Relaxed surfaces of Nd2O2CN2 (P-3m1)

Miller indices refer to the conventional cell with roughly a = 3.9 Å, c = 8.3 Å. A slab's termination, or an adsorbate's site, needn't be the most stable one. Unless it was free, the lattice is the bulk crystal's, which may come from another functional.

A (10-11) slab (4 C, 8 N, 8 Nd and 8 O atoms), relaxed in r2SCAN+rVV10:
28
Lattice="3.8941 0 0 1.947 8.9851 0 0 0 26.586" pbc="T T F"
O 1.947 6.913 7.872
N 1.947 1.606 8.469
Nd 3.894 5.854 8.571
C 1.947 2.815 8.673
N 1.947 4.029 8.903
Nd 1.947 8.936 8.894
O 3.894 7.908 9.657
O 3.894 5.402 10.853
N 3.894 0.218 11.489
Nd 1.947 4.337 11.591
C 3.894 1.42 11.74
Nd 3.894 7.487 11.93
N 3.894 2.618 11.995
O 1.947 6.432 12.666
O 1.947 3.944 13.92
N 3.894 7.758 14.591
Nd 3.894 2.889 14.656
C 3.894 8.956 14.846
Nd 1.947 6.038 14.995
N 1.947 1.173 15.097
O 3.894 4.974 15.733
O 3.894 2.468 16.929
Nd 1.947 1.44 17.692
N 1.947 6.347 17.683
C 1.947 7.56 17.913
Nd 3.894 4.522 18.015
N 1.947 8.77 18.117
O 1.947 3.463 18.714

A (0001) slab (2 C, 4 N, 4 Nd and 4 O atoms), relaxed in r2SCAN+rVV10:
14
Lattice="3.8941 0 0 -1.947 3.3724 0 0 0 30.4536" pbc="T T F"
O 1.947 1.124 7.75
Nd 0 2.248 8.382
N 0 0 9.839
C 0 0 11.069
N 0 0 12.297
Nd 1.947 1.124 13.722
O 0 2.248 14.366
O 1.947 1.124 16.087
Nd 0 2.248 16.732
N 0 0 18.156
C 0 0 19.385
N 0 0 20.614
Nd 1.947 1.124 22.071
O 0 2.248 22.703

A (10-11) slab (6 C, 12 N, 12 Nd and 12 O atoms), relaxed in r2SCAN+rVV10 with the first 14 atoms held:
42
Lattice="3.8941 0 0 1.947 8.9851 0 0 0 32.8377" pbc="T T F"
O 1.947 3.967 14.012
N 3.894 7.909 14.395
Nd 3.894 2.948 14.811
C 1.947 0.062 14.856
Nd 1.947 6.162 14.9
N 1.947 1.2 15.317
O 3.894 5.142 15.7
O 3.894 2.702 17.137
N 1.947 6.644 17.521
Nd 1.947 1.682 17.937
Nd 3.894 4.896 18.026
C 1.947 7.782 17.982
N 1.947 8.92 18.443
O 1.947 3.877 18.826
O 1.947 6.711 7.836
N 1.947 1.458 8.356
Nd 3.894 5.673 8.568
C 1.947 2.648 8.654
Nd 1.947 8.787 8.779
N 1.947 3.842 8.971
O 3.894 7.773 9.562
O 3.894 5.283 10.862
N 3.894 0.19 11.338
Nd 1.947 4.241 11.646
C 3.894 1.35 11.747
Nd 3.894 7.444 11.833
N 3.894 2.505 12.161
O 1.947 6.4 12.589
O 1.947 1.444 20.249
N 3.894 5.339 20.677
Nd 3.894 0.4 21.005
C 3.894 6.494 21.091
Nd 1.947 3.603 21.192
N 3.894 7.654 21.499
O 3.894 2.562 21.976
O 3.894 0.071 23.276
N 1.947 4.002 23.867
Nd 3.894 8.042 24.059
C 1.947 5.196 24.184
Nd 3.894 2.171 24.27
N 1.947 6.386 24.482
O 1.947 1.133 25.001
